Relaxed point defects in YLaO3 (Ibca)

Each is one defect in a periodic cell, named by the atoms that it adds and removes. Nearby atoms may have rearranged, and its site needn't be the most stable one. Unless it was free, the lattice is the bulk crystal's, which may come from another functional.

One interstitial Y atom (La16O48Y17, charge +2, atomic moments summing to 0.4 μB), loosely relaxed in r2SCAN:
81
Lattice="0 0 10.9502 -10.9592 0 0 0 -11.0923 0" pbc="T T T"
La -2.733 -5.23 0.027
La -8.234 -0.333 0.031
Y -5.48 -8.327 0.312
Y -10.955 -2.806 0.334
O -7.03 -9.679 1.233
O -1.016 -9.462 1.193
O -9.938 -7.261 1.155
O -3.905 -6.994 1.263
O -9.349 -4.165 1.264
O -4.301 -3.794 1.303
O -6.671 -1.772 1.294
O -1.609 -1.434 1.253
O -6.829 -6.83 1.63
O -4.112 -9.831 1.666
O -1.362 -4.197 1.702
O -9.603 -1.401 1.675
Y -10.922 -8.359 2.657
La -5.22 -5.488 2.725
Y -8.144 -2.78 2.742
Y -2.822 -2.807 2.743
La -5.742 -0.095 2.709
Y -7.847 -8.34 2.838
Y -3.076 -8.324 2.856
La -10.675 -5.209 2.91
La -0.283 -0.382 2.861
O -9.486 -9.827 3.507
O -1.405 -6.94 3.545
O -6.853 -4.265 3.837
O -4.113 -1.319 3.837
O -9.423 -7.087 4.074
O -1.405 -9.633 4.227
O -6.553 -9.394 4.208
O -4.385 -7.276 4.212
O -9.674 -3.574 4.237
O -3.889 -4.159 4.263
O -1.275 -1.93 4.25
O -7.063 -1.412 4.265
Y -5.49 -2.795 5.152
La -8.205 -10.792 5.457
Y -10.957 -8.21 5.506
La -2.748 -5.856 5.477
La -8.282 -5.201 5.535
La -2.735 -0.359 5.527
Y -5.488 -8.318 5.92
Y -0.031 -2.822 5.945
O -3.859 -9.698 6.683
O -7.152 -6.964 6.674
O -9.331 -1.378 6.692
O -9.721 -9.367 6.786
O -1.735 -4.156 6.772
O -6.721 -3.798 6.776
O -4.278 -1.754 6.78
O -1.35 -7.351 6.859
O -6.827 -9.812 7.129
O -4.177 -6.845 7.146
O -9.628 -4.172 7.235
O -1.36 -1.344 7.179
Y -8.169 -8.348 8.228
La -5.812 -5.526 8.213
La -0.346 -5.519 8.203
Y -8.212 -2.76 8.237
La -10.644 -0.063 8.221
La -5.184 -0.029 8.229
Y -2.84 -8.316 8.251
Y -2.775 -2.79 8.257
O -1.375 -9.79 9.199
O -9.626 -6.896 9.177
O -4.16 -4.251 9.312
O -6.833 -1.306 9.307
O -6.688 -7.306 9.646
O -9.309 -9.718 9.688
O -4.301 -9.374 9.671
O -1.684 -6.954 9.713
O -1.225 -3.796 9.686
O -9.757 -1.758 9.678
O -7.138 -4.152 9.752
O -3.865 -1.407 9.766
Y -0.018 -8.335 10.333
Y -5.496 -2.785 10.574
La -2.705 -10.777 10.939
La -8.285 -5.901 10.925

O in place of one La atom (La15O49Y16, charge +1, atomic moments summing to 1.7 μB), loosely relaxed in r2SCAN:
80
Lattice="0 0 10.9502 -10.9592 0 0 0 -11.0923 0" pbc="T T T"
La -2.688 -10.599 0.062
Y -10.914 -2.941 0.239
Y -5.5 -8.314 0.375
O -7.123 -9.698 1.202
O -1.386 -9.009 1.16
O -3.925 -6.904 1.202
O -9.311 -4.065 1.22
O -9.759 -7.234 1.28
O -4.311 -3.782 1.303
O -6.839 -1.737 1.325
O -1.271 -1.298 1.371
O -1.362 -4.169 1.597
O -4.168 -9.744 1.697
O -6.854 -6.882 1.678
O -9.989 -1.281 1.825
O -0.264 -0.816 2.277
La -5.812 -11.065 2.749
Y -8.291 -8.33 2.715
Y -2.744 -8.255 2.68
La -5.226 -5.578 2.745
La -10.666 -5.515 2.746
Y -2.817 -2.888 2.822
Y -8.198 -2.805 2.862
O -9.651 -9.707 3.835
O -1.348 -6.806 3.787
O -6.847 -4.209 3.81
O -4.144 -1.341 3.757
O -6.71 -9.329 4.171
O -4.297 -7.276 4.189
O -9.332 -6.89 4.236
O -9.731 -3.786 4.219
O -1.7 -9.567 4.331
O -3.905 -4.167 4.267
O -1.348 -2.113 4.292
O -7.1 -1.404 4.278
Y -10.899 -8.307 5.064
Y -5.484 -2.761 5.131
La -8.277 -10.721 5.446
La -2.664 -0.432 5.4
La -2.745 -5.912 5.494
La -8.208 -5.217 5.513
Y -5.474 -8.338 5.835
Y -10.923 -2.8 5.906
O -3.8 -9.729 6.641
O -1.194 -7.317 6.739
O -7.08 -6.96 6.695
O -1.624 -4.158 6.724
O -9.306 -1.398 6.735
O -9.748 -9.299 6.783
O -6.661 -3.778 6.78
O -4.24 -1.748 6.76
O -6.794 -9.789 7.159
O -4.136 -6.895 7.171
O -9.588 -4.222 7.191
O -1.313 -1.316 7.152
La -10.64 -11.06 8.2
La -5.113 -11.079 8.214
Y -8.193 -8.321 8.212
Y -2.702 -8.326 8.178
La -0.309 -5.589 8.178
La -5.769 -5.546 8.219
Y -8.177 -2.755 8.213
Y -2.729 -2.761 8.212
O -1.318 -9.763 9.271
O -9.591 -6.844 9.263
O -4.147 -4.181 9.272
O -6.801 -1.264 9.309
O -1.199 -3.811 9.631
O -9.311 -9.675 9.733
O -4.23 -9.323 9.673
O -6.67 -7.295 9.661
O -1.632 -6.919 9.683
O -7.079 -4.113 9.741
O -9.734 -1.752 9.705
O -3.775 -1.38 9.815
Y -10.958 -8.272 10.577
Y -5.481 -2.742 10.601
La -8.199 -5.89 10.942
La -2.78 -5.217 10.918
La -8.227 -0.297 10.927

O in place of one La atom (La15O49Y16, charge -1), loosely relaxed in r2SCAN:
80
Lattice="0 0 10.9502 -10.9592 0 0 0 -11.0923 0" pbc="T T T"
La -2.756 -10.721 0.002
La -2.699 -5.167 0.017
Y -5.501 -8.31 0.379
Y -10.93 -2.771 0.536
O -3.831 -6.928 1.221
O -9.331 -4.198 1.235
O -1.663 -1.378 1.206
O -7.037 -9.573 1.256
O -1.238 -9.297 1.277
O -9.756 -7.281 1.274
O -4.225 -3.822 1.271
O -6.559 -2.018 1.421
O -4.148 -9.787 1.667
O -6.824 -6.802 1.684
O -1.32 -4.185 1.717
O -9.78 -1.48 1.904
La -5.928 -0.051 2.554
La -0.291 -11.068 2.709
Y -8.206 -8.35 2.67
Y -2.769 -8.336 2.734
La -5.161 -5.531 2.735
Y -8.217 -2.766 2.696
La -10.648 -5.572 2.751
Y -2.757 -2.722 2.751
O -9.628 -9.753 3.788
O -1.368 -6.868 3.789
O -6.807 -4.245 3.826
O -4.163 -1.277 3.784
O -6.706 -9.346 4.19
O -4.289 -7.292 4.189
O -9.79 -3.849 4.222
O -1.232 -1.75 4.21
O -1.651 -9.678 4.272
O -9.356 -6.962 4.262
O -3.846 -4.11 4.254
O -7.137 -1.395 4.26
Y -0.01 -8.329 5.095
Y -5.487 -2.73 5.052
La -8.232 -10.732 5.446
La -8.209 -5.246 5.419
La -2.743 -5.888 5.464
La -2.751 -0.338 5.481
Y -5.499 -8.337 5.823
Y -0.011 -2.744 5.849
O -3.907 -9.716 6.736
O -9.78 -9.355 6.748
O -7.062 -6.942 6.673
O -1.66 -4.093 6.709
O -6.642 -3.809 6.734
O -9.304 -1.434 6.733
O -1.2 -7.284 6.759
O -4.32 -1.713 6.799
O -4.109 -6.886 7.138
O -9.624 -4.264 7.123
O -6.858 -9.768 7.165
O -1.319 -1.264 7.205
Y -8.174 -2.929 8.045
La -5.226 -11.016 8.242
Y -8.247 -8.29 8.239
Y -2.718 -8.333 8.202
La -5.736 -5.578 8.204
La -0.342 -5.511 8.218
Y -2.741 -2.711 8.237
La -10.502 -11.043 8.316
O -9.612 -6.745 9.236
O -1.347 -9.799 9.255
O -4.077 -4.241 9.269
O -7.124 -1.282 9.316
O -9.447 -9.489 9.635
O -4.278 -9.317 9.637
O -6.674 -7.281 9.642
O -1.646 -6.925 9.703
O -7.057 -4.148 9.671
O -1.131 -3.66 9.675
O -9.495 -1.921 9.718
O -4.016 -1.373 9.76
O -8.397 -0.886 9.952
Y -0.004 -8.284 10.579
Y -5.51 -2.815 10.663
La -8.217 -5.875 10.939

O in place of one La atom (La15O49Y16, charge -3), loosely relaxed in r2SCAN:
80
Lattice="0 0 10.9502 -10.9592 0 0 0 -11.0923 0" pbc="T T T"
La -8.201 -5.881 0.017
La -2.711 -5.157 0.026
La -2.65 -10.65 0.113
La -8.24 -0.339 0.056
Y -5.455 -8.307 0.395
Y -10.937 -2.688 0.472
O -2.276 -1.856 0.611
O -7.081 -9.67 1.231
O -1.373 -8.972 1.152
O -3.891 -6.91 1.21
O -9.326 -4.156 1.226
O -9.732 -7.27 1.286
O -4.346 -3.871 1.278
O -6.614 -1.728 1.303
O -9.487 -1.394 1.605
O -1.333 -1.232 1.628
O -4.142 -9.747 1.72
O -6.826 -6.857 1.682
O -1.318 -4.231 1.714
Y -8.261 -8.334 2.745
La -5.175 -5.552 2.75
Y -8.227 -2.726 2.749
La -5.782 -11.066 2.754
Y -2.682 -8.325 2.77
La -10.62 -5.521 2.753
Y -2.721 -2.767 2.766
O -1.323 -6.803 3.801
O -6.812 -4.208 3.812
O -4.142 -1.308 3.759
O -9.555 -9.67 3.88
O -6.658 -9.307 4.194
O -4.284 -7.264 4.227
O -9.715 -3.771 4.212
O -9.307 -6.885 4.251
O -3.887 -4.153 4.273
O -7.081 -1.382 4.268
O -1.747 -9.543 4.39
O -1.407 -2.132 4.397
Y -0.006 -8.369 5.038
Y -5.45 -2.746 5.099
La -2.61 -0.365 5.349
La -8.265 -10.711 5.426
La -2.723 -5.888 5.484
La -8.192 -5.173 5.479
Y -5.457 -8.323 5.861
Y 0 -2.789 5.881
O -3.85 -9.692 6.705
O -7.07 -6.928 6.707
O -4.231 -1.744 6.733
O -9.304 -1.395 6.716
O -9.761 -9.304 6.791
O -1.193 -7.293 6.77
O -1.623 -4.159 6.758
O -6.65 -3.76 6.785
O -6.824 -9.758 7.159
O -4.12 -6.861 7.19
O -9.572 -4.232 7.182
O -1.294 -1.284 7.183
La -10.609 -11.071 8.227
La -5.123 -11.086 8.196
Y -8.204 -8.315 8.215
Y -2.705 -8.333 8.2
La -5.767 -5.524 8.227
La -0.296 -5.539 8.227
Y -8.208 -2.744 8.236
Y -2.698 -2.719 8.239
O -1.304 -9.771 9.277
O -9.572 -6.834 9.27
O -4.106 -4.193 9.262
O -6.829 -1.293 9.269
O -9.309 -9.656 9.738
O -4.23 -9.32 9.696
O -6.652 -7.292 9.665
O -1.627 -6.914 9.696
O -7.07 -4.121 9.746
O -1.147 -3.818 9.656
O -9.771 -1.748 9.667
O -3.9 -1.35 9.658
Y -0.002 -8.274 10.582
Y -5.445 -2.725 10.583

O in place of one La atom (La15O49Y16, charge -5), loosely relaxed in r2SCAN:
80
Lattice="0 0 10.9502 -10.9592 0 0 0 -11.0923 0" pbc="T T T"
La -8.186 -5.897 0.024
La -2.677 -5.109 0.027
La -8.21 -0.332 0.074
La -2.659 -10.651 0.236
Y -5.49 -8.229 0.32
Y -10.855 -2.73 0.36
O -1.588 -1.517 0.76
O -4.077 -6.671 0.94
O -7.121 -9.674 1.224
O -1.355 -8.926 1.162
O -9.269 -4.214 1.238
O -9.71 -7.29 1.274
O -4.216 -3.687 1.305
O -6.568 -1.706 1.284
O -4.309 -9.464 1.566
O -9.492 -1.42 1.574
O -6.825 -6.833 1.719
O -1.275 -4.161 1.696
Y -2.599 -2.356 2.533
O -2.863 -11.086 2.748
Y -8.205 -8.367 2.729
La -10.654 -5.548 2.736
La -5.09 -5.547 2.75
Y -8.205 -2.725 2.743
La -5.542 -0.002 2.738
Y -2.604 -8.729 2.937
O -1.275 -6.926 3.781
O -6.836 -4.255 3.758
O -9.489 -9.67 3.901
O -4.31 -1.649 3.893
O -6.566 -9.386 4.188
O -4.215 -7.422 4.17
O -9.261 -6.876 4.234
O -9.711 -3.801 4.198
O -7.125 -1.414 4.247
O -1.353 -2.171 4.307
O -4.113 -4.442 4.585
O -1.589 -9.566 4.719
Y -10.853 -8.355 5.109
Y -5.497 -2.856 5.163
La -2.658 -0.442 5.233
La -8.205 -10.756 5.401
La -2.684 -5.99 5.451
La -8.191 -5.194 5.454
Y -5.423 -8.361 5.852
Y -10.957 -2.809 5.857
O -3.85 -9.736 6.677
O -7.054 -6.953 6.674
O -1.61 -4.177 6.725
O -9.29 -1.413 6.699
O -9.699 -9.329 6.816
O -1.112 -7.293 6.813
O -6.709 -3.824 6.839
O -4.248 -1.799 6.813
O -1.283 -1.322 7.142
O -6.795 -9.78 7.17
O -4.097 -6.905 7.18
O -9.574 -4.247 7.167
La -10.621 -11.089 8.212
Y -2.688 -8.368 8.205
Y -8.195 -8.33 8.204
La -5.734 -5.541 8.208
La -0.295 -5.544 8.21
Y -8.194 -2.756 8.221
Y -2.689 -2.728 8.219
La -5.079 0 8.213
O -1.286 -9.772 9.282
O -9.572 -6.837 9.259
O -4.095 -4.194 9.25
O -6.795 -1.308 9.259
O -4.245 -9.288 9.611
O -6.7 -7.262 9.586
O -1.111 -3.799 9.611
O -9.702 -1.759 9.604
O -9.288 -9.677 9.721
O -1.604 -6.918 9.696
O -3.85 -1.363 9.746
O -7.058 -4.138 9.751
Y -10.952 -8.289 10.568
Y -5.425 -2.734 10.574

O in place of one La atom (La15O49Y16, charge -2, atomic moments summing to 0.9 μB), loosely relaxed in r2SCAN:
80
Lattice="0 0 10.9502 -10.9592 0 0 0 -11.0923 0" pbc="T T T"
La -8.201 -5.888 0.006
La -2.717 -5.17 0.007
La -2.677 -10.582 0.095
La -8.241 -0.335 0.052
Y -5.475 -8.3 0.395
Y -10.896 -2.743 0.461
O -2.229 -1.808 0.734
O -1.387 -8.959 1.142
O -7.087 -9.676 1.231
O -3.905 -6.899 1.208
O -9.323 -4.165 1.224
O -9.734 -7.27 1.281
O -4.329 -3.854 1.287
O -6.626 -1.735 1.303
O -9.51 -1.406 1.602
O -4.151 -9.732 1.722
O -6.836 -6.861 1.679
O -1.332 -4.232 1.706
O -1.283 -1.226 1.682
La -5.783 -11.069 2.75
Y -8.268 -8.341 2.742
Y -2.693 -8.307 2.771
La -5.201 -5.573 2.754
La -10.628 -5.532 2.752
Y -2.808 -2.866 2.801
Y -8.218 -2.729 2.754
O -1.33 -6.802 3.805
O -6.817 -4.21 3.817
O -4.135 -1.326 3.766
O -9.561 -9.674 3.883
O -6.658 -9.313 4.192
O -4.291 -7.26 4.225
O -9.713 -3.771 4.214
O -9.313 -6.889 4.253
O -3.9 -4.164 4.287
O -1.37 -2.133 4.305
O -7.081 -1.387 4.267
O -1.763 -9.542 4.391
Y -0.004 -8.372 5.04
Y -5.473 -2.747 5.118
La -8.26 -10.712 5.429
La -2.64 -0.325 5.356
La -2.724 -5.903 5.494
La -8.186 -5.188 5.486
Y -5.466 -8.324 5.861
Y -10.901 -2.79 5.891
O -3.85 -9.699 6.7
O -7.072 -6.934 6.708
O -1.602 -4.13 6.717
O -4.233 -1.73 6.74
O -9.292 -1.399 6.725
O -9.761 -9.309 6.791
O -1.192 -7.288 6.769
O -6.651 -3.765 6.791
O -1.288 -1.283 7.124
O -6.815 -9.762 7.166
O -4.121 -6.865 7.185
O -9.575 -4.222 7.178
La -10.615 -11.071 8.222
La -5.119 -11.079 8.211
Y -8.205 -8.317 8.214
Y -2.7 -8.324 8.188
La -5.765 -5.528 8.224
La -0.299 -5.535 8.219
Y -8.193 -2.748 8.242
Y -2.696 -2.714 8.219
O -1.309 -9.764 9.267
O -9.579 -6.829 9.258
O -4.104 -4.18 9.253
O -6.806 -1.299 9.279
O -9.314 -9.66 9.733
O -4.229 -9.306 9.696
O -6.657 -7.292 9.662
O -1.625 -6.906 9.686
O -1.155 -3.795 9.653
O -9.763 -1.76 9.666
O -3.841 -1.341 9.695
O -7.061 -4.123 9.75
Y -10.955 -8.267 10.572
Y -5.444 -2.727 10.581

O in place of one La atom (La15O49Y16, charge -4, atomic moments summing to 0.9 μB), loosely relaxed in r2SCAN:
80
Lattice="0 0 10.9502 -10.9592 0 0 0 -11.0923 0" pbc="T T T"
La -8.166 -5.907 0.026
La -2.7 -5.161 0.021
La -8.243 -0.354 0.042
La -2.603 -10.683 0.177
Y -5.448 -8.294 0.377
Y -10.876 -2.759 0.357
O -1.635 -1.581 0.8
O -1.359 -8.915 1.144
O -3.972 -6.812 1.071
O -7.124 -9.694 1.232
O -9.279 -4.223 1.233
O -9.707 -7.291 1.274
O -4.24 -3.728 1.286
O -6.629 -1.742 1.283
O -9.517 -1.436 1.565
O -4.262 -9.662 1.673
O -6.805 -6.863 1.708
O -1.309 -4.206 1.698
Y -2.62 -2.486 2.562
O -2.604 -11.02 2.699
Y -8.231 -8.347 2.738
La -10.647 -5.551 2.733
La -5.102 -5.551 2.741
Y -8.24 -2.758 2.736
La -5.763 -0.02 2.75
Y -2.593 -8.599 2.905
O -1.294 -6.886 3.788
O -6.816 -4.244 3.771
O -4.285 -1.48 3.825
O -9.514 -9.661 3.911
O -6.621 -9.363 4.195
O -4.235 -7.369 4.19
O -9.272 -6.875 4.235
O -9.726 -3.806 4.195
O -7.145 -1.415 4.246
O -1.366 -2.113 4.3
O -3.982 -4.301 4.42
O -1.628 -9.512 4.687
Y -10.869 -8.334 5.124
Y -5.458 -2.816 5.111
La -2.645 -0.395 5.29
La -8.237 -10.74 5.435
La -2.697 -5.939 5.457
La -8.181 -5.188 5.455
Y -0.002 -2.802 5.847
Y -5.432 -8.358 5.853
O -3.847 -9.723 6.699
O -7.053 -6.953 6.689
O -1.606 -4.165 6.727
O -9.306 -1.415 6.695
O -9.709 -9.316 6.827
O -1.135 -7.269 6.809
O -6.666 -3.804 6.801
O -4.233 -1.779 6.779
O -1.295 -1.309 7.143
O -6.793 -9.781 7.171
O -4.104 -6.891 7.174
O -9.565 -4.236 7.154
La -5.089 -11.091 8.217
Y -8.177 -8.335 8.219
Y -2.688 -8.349 8.205
La -5.747 -5.549 8.215
La -0.274 -5.538 8.211
Y -8.185 -2.758 8.207
Y -2.692 -2.737 8.221
La -10.617 0 8.21
O -1.28 -9.769 9.268
O -9.55 -6.839 9.263
O -4.104 -4.204 9.253
O -6.796 -1.313 9.258
O -6.65 -7.304 9.641
O -1.142 -3.82 9.62
O -9.719 -1.775 9.6
O -9.298 -9.676 9.726
O -4.219 -9.315 9.661
O -1.601 -6.913 9.686
O -7.057 -4.141 9.738
O -3.845 -1.369 9.733
Y -10.945 -8.274 10.559
Y -5.434 -2.738 10.572

O in place of one Y atom (La16O49Y15, charge +1, atomic moments summing to 1.8 μB), loosely relaxed in r2SCAN:
80
Lattice="0 0 10.9502 -10.9592 0 0 0 -11.0923 0" pbc="T T T"
Y -5.476 -8.327 0.357
Y -10.958 -2.774 0.359
O -0.101 -8.188 0.544
O -9.369 -4.213 1.222
O -1.58 -1.333 1.223
O -7.047 -9.713 1.258
O -0.889 -9.031 1.283
O -10.04 -7.638 1.271
O -3.908 -6.934 1.251
O -4.309 -3.747 1.288
O -6.664 -1.79 1.279
O -4.017 -9.772 1.687
O -6.937 -6.871 1.688
O -1.356 -4.182 1.709
O -9.591 -1.363 1.705
La -5.231 -5.523 2.73
Y -2.75 -2.751 2.748
La -5.716 -0.023 2.726
Y -8.1 -8.415 2.838
Y -2.858 -8.231 2.837
La -10.689 -5.427 2.809
Y -8.207 -2.801 2.752
La -0.258 -0.122 2.817
O -9.589 -9.816 3.797
O -1.356 -6.836 3.779
O -6.843 -4.234 3.827
O -4.112 -1.315 3.83
O -1.617 -9.695 4.154
O -6.642 -9.366 4.157
O -4.311 -7.279 4.155
O -9.333 -6.948 4.155
O -3.876 -4.139 4.233
O -9.765 -3.77 4.189
O -1.185 -1.788 4.187
O -7.072 -1.413 4.23
Y -10.953 -8.324 5.051
Y -5.475 -2.778 5.127
La -8.205 -10.784 5.511
La -2.744 -5.863 5.506
La -8.234 -5.2 5.524
La -2.707 -0.353 5.521
Y -5.475 -8.322 5.84
Y -10.958 -2.774 5.93
O -3.888 -9.709 6.634
O -7.074 -6.941 6.645
O -9.742 -9.308 6.723
O -1.207 -7.346 6.706
O -1.634 -4.16 6.716
O -9.319 -1.392 6.722
O -6.698 -3.787 6.771
O -4.252 -1.767 6.77
O -6.78 -9.769 7.083
O -4.174 -6.872 7.069
O -9.65 -4.207 7.147
O -1.301 -1.347 7.154
Y -8.18 -8.298 8.172
Y -2.764 -8.34 8.169
La -0.322 -5.647 8.249
La -5.756 -5.547 8.196
Y -8.251 -2.788 8.224
Y -2.7 -2.77 8.225
La -5.185 -0.002 8.2
La -10.641 -11.004 8.254
O -1.581 -9.986 9.041
O -9.379 -6.661 9.045
O -4.159 -4.172 9.258
O -6.8 -1.368 9.257
O -8.944 -9.869 9.546
O -2.037 -6.735 9.486
O -4.338 -9.365 9.664
O -6.611 -7.275 9.664
O -7.108 -4.172 9.749
O -1.191 -3.794 9.687
O -9.754 -1.751 9.689
O -3.837 -1.374 9.746
Y -5.473 -2.769 10.515
La -2.726 -10.747 10.849
La -8.225 -5.895 10.848
La -2.771 -5.182 10.938
La -8.182 -0.363 10.942

O in place of one Y atom (La16O49Y15, charge -1), loosely relaxed in r2SCAN:
80
Lattice="0 0 10.9502 -10.9592 0 0 0 -11.0923 0" pbc="T T T"
La -2.749 -5.214 0
Y -5.477 -8.33 0.372
Y -10.953 -2.782 0.376
O -0.299 -7.823 0.807
O -7.05 -9.716 1.243
O -3.901 -6.951 1.245
O -9.353 -4.209 1.203
O -1.592 -1.337 1.204
O -4.284 -3.767 1.303
O -6.662 -1.794 1.301
O -0.938 -9 1.412
O -9.919 -7.558 1.385
O -4.029 -9.787 1.693
O -6.921 -6.872 1.693
O -1.335 -4.188 1.722
O -9.616 -1.365 1.726
La -5.214 -5.519 2.711
Y -8.204 -2.806 2.734
Y -2.746 -2.756 2.728
La -5.736 -0.039 2.713
Y -8.155 -8.406 2.791
Y -2.795 -8.252 2.793
La -10.673 -5.524 2.752
La -0.282 -0.049 2.761
O -9.595 -9.832 3.788
O -1.357 -6.831 3.802
O -6.833 -4.241 3.824
O -4.116 -1.32 3.829
O -6.667 -9.366 4.137
O -4.292 -7.276 4.138
O -1.632 -9.704 4.217
O -9.321 -6.964 4.224
O -3.87 -4.137 4.236
O -9.772 -3.803 4.167
O -1.174 -1.756 4.168
O -7.078 -1.421 4.239
Y -10.955 -8.328 5.059
Y -5.476 -2.783 5.122
La -8.2 -10.781 5.49
La -2.747 -5.869 5.494
La -8.25 -5.205 5.514
La -2.705 -0.365 5.528
Y -5.477 -8.322 5.809
Y -10.954 -2.782 5.894
O -3.913 -9.724 6.618
O -7.042 -6.929 6.625
O -9.745 -9.31 6.696
O -1.207 -7.356 6.694
O -1.629 -4.163 6.712
O -9.313 -1.399 6.713
O -6.693 -3.793 6.782
O -4.258 -1.779 6.784
O -6.772 -9.777 7.055
O -4.178 -6.879 7.051
O -9.659 -4.196 7.139
O -1.287 -1.367 7.144
Y -8.188 -8.32 8.156
Y -2.765 -8.334 8.15
La -0.341 -5.666 8.242
La -5.749 -5.562 8.21
Y -8.254 -2.798 8.234
Y -2.692 -2.764 8.239
La -5.187 -0.005 8.206
La -10.613 -10.995 8.25
O -1.589 -10.005 8.995
O -9.354 -6.638 8.992
O -4.147 -4.175 9.265
O -6.794 -1.385 9.263
O -8.902 -9.916 9.432
O -2.078 -6.72 9.408
O -4.34 -9.372 9.674
O -6.608 -7.286 9.674
O -1.188 -3.796 9.692
O -9.759 -1.772 9.69
O -7.104 -4.191 9.772
O -3.824 -1.359 9.775
Y -5.465 -2.778 10.553
La -2.686 -10.694 10.857
La -8.253 -5.946 10.859
La -8.202 -0.357 10.939

O in place of one Y atom (La16O49Y15, charge -3), loosely relaxed in r2SCAN:
80
Lattice="0 0 10.9502 -10.9592 0 0 0 -11.0923 0" pbc="T T T"
La -2.735 -10.748 0.032
La -8.27 -5.9 0.016
La -8.175 -0.369 0.02
La -2.587 -5.241 0.082
Y -5.459 -8.278 0.332
Y -10.904 -2.786 0.447
O -10.872 -6.394 0.655
O -6.737 -9.922 0.833
O -3.744 -6.947 1.24
O -1.597 -1.4 1.223
O -1.181 -9.345 1.267
O -9.857 -7.296 1.33
O -9.257 -4.114 1.303
O -4.201 -3.807 1.303
O -6.668 -1.878 1.293
O -6.651 -6.657 1.389
O -4.048 -9.785 1.71
O -9.591 -1.308 1.722
O -1.29 -4.146 1.799
La -5.778 -11.064 2.695
Y -2.724 -8.322 2.748
La -5.176 -5.584 2.718
La -0.274 -11.053 2.777
Y -8.178 -2.776 2.774
Y -2.726 -2.759 2.761
La -10.631 -5.512 2.894
O -1.394 -6.855 3.792
O -6.793 -4.257 3.826
O -4.139 -1.333 3.793
O -9.771 -9.947 4.075
O -4.279 -7.303 4.207
O -1.201 -1.756 4.227
O -1.714 -9.71 4.258
O -3.832 -4.136 4.278
O -9.713 -3.684 4.253
O -7.084 -1.446 4.27
O -6.299 -9.684 4.415
O -9.682 -6.709 4.721
Y -5.471 -2.786 5.105
Y -10.956 -8.367 5.17
La -8.152 -10.714 5.449
La -2.741 -5.912 5.473
La -8.204 -5.209 5.52
La -2.764 -0.372 5.484
Y -5.436 -8.367 5.884
Y -10.922 -2.742 5.894
O -3.831 -9.736 6.739
O -7.06 -6.976 6.69
O -1.599 -4.147 6.7
O -9.279 -1.399 6.732
O -1.25 -7.356 6.775
O -6.642 -3.785 6.812
O -4.262 -1.793 6.802
O -9.745 -9.354 6.859
O -4.115 -6.87 7.168
O -9.603 -4.207 7.211
O -1.33 -1.319 7.198
O -6.792 -9.803 7.264
Y -8.197 -8.35 8.227
Y -2.745 -8.346 8.199
La -5.759 -5.578 8.239
La -0.299 -5.595 8.186
Y -8.193 -2.782 8.237
La -10.594 -0.022 8.239
Y -2.709 -2.805 8.251
La -5.152 -0.016 8.276
O -9.607 -6.92 9.169
O -1.339 -9.807 9.26
O -4.075 -4.287 9.309
O -6.782 -1.38 9.284
O -6.677 -7.314 9.595
O -1.713 -6.965 9.609
O -4.229 -9.332 9.656
O -7.1 -4.185 9.74
O -1.148 -3.798 9.692
O -9.733 -1.809 9.685
O -9.345 -9.717 9.774
O -3.829 -1.45 9.771
Y -0.073 -8.342 10.51
Y -5.453 -2.846 10.602

O in place of one Y atom (La16O49Y15, charge -5), loosely relaxed in r2SCAN:
80
Lattice="0 0 10.9502 -10.9592 0 0 0 -11.0923 0" pbc="T T T"
La -2.64 -10.704 0.013
La -8.219 -5.995 0.022
O -0.36 -6.028 0.065
La -2.603 -5.214 0.104
La -8.18 -0.388 0.054
Y -5.374 -8.295 0.309
Y -10.919 -2.847 0.485
O -6.623 -9.988 0.766
O -9.478 -7.476 1.31
O -3.681 -6.993 1.288
O -6.476 -6.631 1.325
O -9.221 -4.166 1.295
O -6.703 -1.901 1.327
O -1.591 -1.388 1.257
O -1.133 -9.319 1.354
O -4.22 -3.746 1.36
O -3.994 -9.836 1.708
O -9.608 -1.351 1.757
O -1.257 -4.123 1.917
La -10.606 -5.805 2.553
La -5.127 -5.576 2.744
La -5.75 -0.021 2.682
La -0.278 -11.088 2.824
Y -2.73 -8.358 2.794
Y -8.216 -2.839 2.802
Y -2.705 -2.763 2.796
O -1.365 -6.908 3.769
O -4.146 -1.347 3.831
O -6.798 -4.299 3.853
O -9.77 -10.005 4.118
O -4.262 -7.326 4.187
O -1.695 -9.725 4.317
O -3.816 -4.134 4.33
O -9.726 -3.708 4.283
O -1.211 -1.751 4.279
O -7.091 -1.484 4.278
O -6.318 -9.716 4.372
O -9.631 -6.773 4.572
Y -5.491 -2.811 5.131
Y -10.918 -8.365 5.174
La -8.149 -10.772 5.47
La -2.655 -5.908 5.489
La -8.299 -5.235 5.529
La -2.78 -0.376 5.509
Y -5.455 -8.369 5.842
Y -10.936 -2.781 5.929
O -3.878 -9.741 6.721
O -7.086 -7 6.673
O -1.176 -7.344 6.787
O -1.626 -4.13 6.769
O -6.675 -3.802 6.815
O -4.315 -1.761 6.811
O -9.305 -1.417 6.777
O -9.721 -9.381 6.865
O -4.163 -6.879 7.003
O -6.794 -9.826 7.235
O -1.357 -1.258 7.237
O -9.663 -4.232 7.266
Y -2.747 -8.327 8.144
Y -8.171 -8.359 8.219
La -5.712 -5.586 8.222
La -10.606 -11.065 8.28
Y -8.214 -2.827 8.269
Y -2.744 -2.773 8.283
La -5.177 -0.003 8.311
La -0.373 -5.572 8.454
O -9.563 -6.954 9.13
O -2.371 -6.586 9.248
O -1.258 -9.618 9.319
O -4.181 -4.16 9.286
O -6.809 -1.39 9.292
O -4.17 -9.363 9.638
O -6.605 -7.368 9.559
O -7.085 -4.195 9.729
O -1.25 -3.575 9.716
O -9.73 -1.799 9.718
O -9.276 -9.735 9.788
O -3.846 -1.375 9.808
Y -5.467 -2.828 10.614
Y -10.807 -8.213 10.757
